Relaxed structures from a DFT study of CCN adsorbed on Si-terminated C54-TiSi2(111)

They can include metastable forms and reference structures, such as a clean host or a free molecule. Learned potentials proposed many of the starting structures, and made any amorphous part.

A slab (C2NSi48Ti24), relaxed in rev-vdW-DF2 with the first 30 atoms held:
75
Lattice="11.8869 0 0 -3.2621 11.4608 0 0 0 20" pbc="T T F"
Si 0.07 2.651 6
Si 6.014 2.651 6
Si 2.945 6.471 6
Si 8.889 6.471 6
Si -0.123 10.292 6
Si 5.82 10.292 6
Si 3.042 1.896 6.934
Si 8.986 1.896 6.934
Si -0.026 5.716 6.934
Si 5.917 5.716 6.934
Si 2.849 9.536 6.934
Si 8.792 9.536 6.934
Ti 5.072 0.384 7.256
Ti 11.016 0.384 7.256
Ti 2.004 4.204 7.256
Ti 7.947 4.204 7.256
Ti -1.065 8.024 7.256
Ti 4.879 8.024 7.256
Ti -0.968 3.448 8.19
Ti 4.975 3.448 8.19
Ti 1.907 7.269 8.19
Ti 7.85 7.269 8.19
Ti -1.162 11.089 8.19
Ti 4.782 11.089 8.19
Si 1.062 1.936 8.512
Si 7.005 1.936 8.512
Si 3.937 5.757 8.512
Si 9.88 5.757 8.512
Si 0.868 9.577 8.512
Si 6.812 9.577 8.512
Si 9.934 1.202 9.442
Si -2.126 8.858 9.431
Si 3.991 1.184 9.458
Si 0.95 5.033 9.454
Si 6.874 5.035 9.459
Si 3.805 8.849 9.461
Si 2.924 3.433 9.735
Si 8.845 3.45 9.698
Si -0.156 7.267 9.726
Si 5.799 7.276 9.729
Si 2.725 11.091 9.729
Si 8.689 11.102 9.766
Si -0.037 2.688 10.527
Si 5.853 2.708 10.541
Si 2.846 6.531 10.543
Si -0.236 10.307 10.518
Si 8.751 6.48 10.604
Si 5.701 10.398 10.633
Ti 7.886 1.203 11.047
Ti 7.743 8.824 10.973
Ti 1.996 1.18 11.11
Ti -1.049 4.983 11.104
Ti 4.876 5.02 11.16
Ti 1.826 8.82 11.169
Ti 4.927 0.383 11.922
Ti 10.844 0.418 11.902
Ti 7.813 4.224 11.906
Ti 1.876 4.251 11.901
Ti 4.81 8.049 11.921
Ti -1.346 8.016 11.963
Si 9.772 2.678 12.151
Si 0.745 6.552 12.206
Si 3.798 10.386 12.233
Si 3.829 2.719 12.26
Si 6.789 6.495 12.33
Si 0.218 2.564 12.884
Si 6.17 2.558 12.895
Si 3.069 6.445 12.909
Si -2.716 10.246 12.9
Si -0.264 10.34 12.851
C 7.089 8.233 13.03
Si 6.248 9.983 13.034
Si 9.305 5.858 13.072
C 8.521 8.49 13.309
N 9.469 7.514 13.578

A slab (C2NSi48Ti24), relaxed in rev-vdW-DF2 with the first 30 atoms held:
75
Lattice="11.8869 0 0 -3.2621 11.4608 0 0 0 20" pbc="T T F"
Si 0.07 2.651 6
Si 6.014 2.651 6
Si 2.945 6.471 6
Si 8.889 6.471 6
Si -0.123 10.292 6
Si 5.82 10.292 6
Si 3.042 1.896 6.934
Si 8.986 1.896 6.934
Si -0.026 5.716 6.934
Si 5.917 5.716 6.934
Si 2.849 9.536 6.934
Si 8.792 9.536 6.934
Ti 5.072 0.384 7.256
Ti 11.016 0.384 7.256
Ti 2.004 4.204 7.256
Ti 7.947 4.204 7.256
Ti -1.065 8.024 7.256
Ti 4.879 8.024 7.256
Ti -0.968 3.448 8.19
Ti 4.975 3.448 8.19
Ti 1.907 7.269 8.19
Ti 7.85 7.269 8.19
Ti -1.162 11.089 8.19
Ti 4.782 11.089 8.19
Si 1.062 1.936 8.512
Si 7.005 1.936 8.512
Si 3.937 5.757 8.512
Si 9.88 5.757 8.512
Si 0.868 9.577 8.512
Si 6.812 9.577 8.512
Si 9.961 1.209 9.432
Si 6.868 5.029 9.445
Si 3.794 8.854 9.45
Si 4.003 1.209 9.465
Si 0.932 5.014 9.457
Si -2.122 8.858 9.456
Si 2.928 3.445 9.729
Si 8.867 3.468 9.726
Si -0.155 7.246 9.726
Si 5.779 7.272 9.697
Si 2.731 11.096 9.722
Si 8.661 11.1 9.764
Si -0.054 2.703 10.534
Si 2.797 6.52 10.542
Si 8.773 6.51 10.531
Si -0.247 10.354 10.527
Si 5.908 2.753 10.645
Si 5.667 10.263 10.611
Ti 7.976 1.194 11.036
Ti -1.067 5.016 11.104
Ti 4.826 5.021 11.056
Ti 1.757 8.805 11.108
Ti 7.778 8.818 11.123
Ti 2.002 1.192 11.166
Ti 5.064 0.428 11.935
Ti 1.908 4.22 11.907
Ti 7.795 4.246 11.897
Ti 4.732 8.03 11.9
Ti -1.183 8.088 11.89
Ti 10.665 0.399 11.997
Si 4 2.741 12.229
Si 6.701 6.502 12.175
Si 9.757 2.863 12.31
Si 0.767 6.533 12.259
Si 3.632 10.203 12.27
Si -2.349 10.396 12.263
Si 0.173 2.574 12.892
Si 3.109 6.365 12.902
Si 9.031 6.43 12.891
Si -0.002 10.299 12.88
C 8.531 0.408 13.019
C 7.115 0.504 13.029
Si 6.448 2.354 13.1
Si 6.312 9.537 13.157
N 6.268 11.258 13.63

A slab (C2NSi48Ti24), relaxed in rev-vdW-DF2 with the first 30 atoms held:
75
Lattice="11.8869 0 0 -3.2621 11.4608 0 0 0 20" pbc="T T F"
Si 0.07 2.651 6
Si 6.014 2.651 6
Si 2.945 6.471 6
Si 8.889 6.471 6
Si -0.123 10.292 6
Si 5.82 10.292 6
Si 3.042 1.896 6.934
Si 8.986 1.896 6.934
Si -0.026 5.716 6.934
Si 5.917 5.716 6.934
Si 2.849 9.536 6.934
Si 8.792 9.536 6.934
Ti 5.072 0.384 7.256
Ti 11.016 0.384 7.256
Ti 2.004 4.204 7.256
Ti 7.947 4.204 7.256
Ti -1.065 8.024 7.256
Ti 4.879 8.024 7.256
Ti -0.968 3.448 8.19
Ti 4.975 3.448 8.19
Ti 1.907 7.269 8.19
Ti 7.85 7.269 8.19
Ti -1.162 11.089 8.19
Ti 4.782 11.089 8.19
Si 1.062 1.936 8.512
Si 7.005 1.936 8.512
Si 3.937 5.757 8.512
Si 9.88 5.757 8.512
Si 0.868 9.577 8.512
Si 6.812 9.577 8.512
Si 3.98 1.211 9.448
Si 3.811 8.844 9.447
Si 9.948 1.202 9.46
Si 0.935 5.034 9.451
Si 6.898 5.024 9.47
Si -2.14 8.829 9.451
Si 2.92 3.45 9.732
Si 8.885 3.44 9.729
Si -0.137 7.27 9.711
Si 2.711 11.085 9.702
Si 8.655 11.061 9.715
Si 5.818 7.279 9.798
Si 5.854 2.628 10.535
Si 8.797 6.513 10.523
Si -0.269 10.341 10.542
Si 5.69 10.352 10.538
Si -0.059 2.722 10.55
Si 2.848 6.561 10.649
Ti 1.76 8.84 11.034
Ti 1.921 1.15 11.05
Ti -1.047 5.017 11.135
Ti 4.906 4.986 11.122
Ti 7.747 8.834 11.107
Ti 7.945 1.219 11.184
Ti 4.888 0.411 11.877
Ti 10.906 0.433 11.893
Ti 1.912 4.238 11.914
Ti 7.846 4.292 11.896
Ti -1.128 8.064 11.884
Ti 4.678 8.086 11.923
Si 0.961 6.582 12.245
Si -2.289 10.35 12.238
Si 3.6 10.361 12.213
Si 9.81 2.762 12.255
Si 3.592 2.478 12.392
Si 6.537 6.744 12.829
Si 6.127 2.313 12.932
Si 0.27 2.549 12.91
Si 8.958 6.599 12.873
Si 0.068 10.174 12.906
Si 5.933 10.274 12.897
N 6.315 5.027 13.03
C 3.927 4.287 13.079
Si 3.339 6.134 13.109
C 5.353 4.07 13.176

A slab (C2NSi48Ti24), relaxed in rev-vdW-DF2 with the first 30 atoms held:
75
Lattice="11.8869 0 0 -3.2621 11.4608 0 0 0 20" pbc="T T F"
Si 0.07 2.651 6
Si 6.014 2.651 6
Si 2.945 6.471 6
Si 8.889 6.471 6
Si -0.123 10.292 6
Si 5.82 10.292 6
Si 3.042 1.896 6.934
Si 8.986 1.896 6.934
Si -0.026 5.716 6.934
Si 5.917 5.716 6.934
Si 2.849 9.536 6.934
Si 8.792 9.536 6.934
Ti 5.072 0.384 7.256
Ti 11.016 0.384 7.256
Ti 2.004 4.204 7.256
Ti 7.947 4.204 7.256
Ti -1.065 8.024 7.256
Ti 4.879 8.024 7.256
Ti -0.968 3.448 8.19
Ti 4.975 3.448 8.19
Ti 1.907 7.269 8.19
Ti 7.85 7.269 8.19
Ti -1.162 11.089 8.19
Ti 4.782 11.089 8.19
Si 1.062 1.936 8.512
Si 7.005 1.936 8.512
Si 3.937 5.757 8.512
Si 9.88 5.757 8.512
Si 0.868 9.577 8.512
Si 6.812 9.577 8.512
Si 0.908 5.037 9.43
Si 6.85 5.029 9.445
Si -2.12 8.845 9.441
Si 3.794 8.853 9.449
Si 3.991 1.236 9.466
Si 9.971 1.198 9.459
Si 8.839 3.426 9.701
Si 2.911 3.479 9.716
Si -0.15 7.281 9.712
Si 5.788 7.285 9.732
Si 8.68 11.073 9.734
Si 2.714 11.106 9.751
Si -0.003 2.724 10.502
Si 2.803 6.508 10.544
Si 8.779 6.497 10.517
Si -0.248 10.35 10.519
Si 5.859 2.719 10.565
Si 5.767 10.308 10.745
Ti 1.959 1.164 11.109
Ti 7.954 1.213 11.095
Ti -1.075 5.001 11.122
Ti 1.775 8.811 11.087
Ti 7.801 8.773 11.081
Ti 4.856 5.035 11.155
Ti 1.793 4.291 11.841
Ti 10.907 0.43 11.903
Ti 7.806 4.254 11.911
Ti 4.735 8.027 11.902
Ti -1.185 8.086 11.886
Ti 4.999 0.525 12.032
Si 3.659 10.268 12.127
Si 9.856 2.775 12.222
Si 3.656 2.776 12.306
Si 0.748 6.586 12.263
Si 6.701 6.596 12.294
Si -2.353 10.343 12.305
Si 0.266 2.552 12.893
Si 3.073 6.401 12.909
Si 9.016 6.463 12.875
Si 0.002 10.261 12.865
C 8.15 2.553 12.987
Si 5.812 3 13.09
Si 5.501 11.246 13.292
C 7.639 1.308 13.404
N 6.238 1.302 13.451

A slab (C2NSi48Ti24), relaxed in rev-vdW-DF2 with the first 30 atoms held:
75
Lattice="11.8869 0 0 -3.2621 11.4608 0 0 0 20" pbc="T T F"
Si 0.07 2.651 6
Si 6.014 2.651 6
Si 2.945 6.471 6
Si 8.889 6.471 6
Si -0.123 10.292 6
Si 5.82 10.292 6
Si 3.042 1.896 6.934
Si 8.986 1.896 6.934
Si -0.026 5.716 6.934
Si 5.917 5.716 6.934
Si 2.849 9.536 6.934
Si 8.792 9.536 6.934
Ti 5.072 0.384 7.256
Ti 11.016 0.384 7.256
Ti 2.004 4.204 7.256
Ti 7.947 4.204 7.256
Ti -1.065 8.024 7.256
Ti 4.879 8.024 7.256
Ti -0.968 3.448 8.19
Ti 4.975 3.448 8.19
Ti 1.907 7.269 8.19
Ti 7.85 7.269 8.19
Ti -1.162 11.089 8.19
Ti 4.782 11.089 8.19
Si 1.062 1.936 8.512
Si 7.005 1.936 8.512
Si 3.937 5.757 8.512
Si 9.88 5.757 8.512
Si 0.868 9.577 8.512
Si 6.812 9.577 8.512
Si 9.954 1.217 9.432
Si 6.865 5.022 9.442
Si 3.998 1.209 9.461
Si 0.922 5.004 9.458
Si -2.118 8.852 9.454
Si 3.805 8.855 9.459
Si 2.919 3.45 9.728
Si -0.144 7.253 9.735
Si 5.777 7.269 9.698
Si 2.731 11.097 9.729
Si 8.662 11.086 9.726
Si 8.882 3.461 9.766
Si -0.042 2.666 10.518
Si 2.784 6.528 10.54
Si 8.781 6.508 10.527
Si -0.223 10.351 10.543
Si 5.895 2.757 10.634
Si 5.683 10.299 10.604
Ti 7.936 1.183 10.972
Ti 4.818 5.024 11.047
Ti -1.073 5 11.11
Ti 7.769 8.803 11.103
Ti 2.019 1.179 11.168
Ti 1.807 8.84 11.159
Ti 5.004 0.408 11.921
Ti 1.858 4.203 11.921
Ti 7.776 4.237 11.902
Ti 4.744 8.043 11.906
Ti -1.193 8.071 11.901
Ti 10.735 0.374 11.963
Si 3.991 2.746 12.233
Si 6.704 6.498 12.152
Si -2.323 10.372 12.207
Si 0.761 6.538 12.26
Si 3.72 10.314 12.328
Si 9.365 2.604 12.899
Si -0.07 2.699 12.851
Si 3.102 6.376 12.895
Si 9.036 6.383 12.885
Si 0.001 10.264 12.909
C 7.283 0.59 13.03
Si 6.443 2.341 13.035
Si 6.237 9.676 13.072
C 8.715 0.847 13.308
N 6.4 11.332 13.577
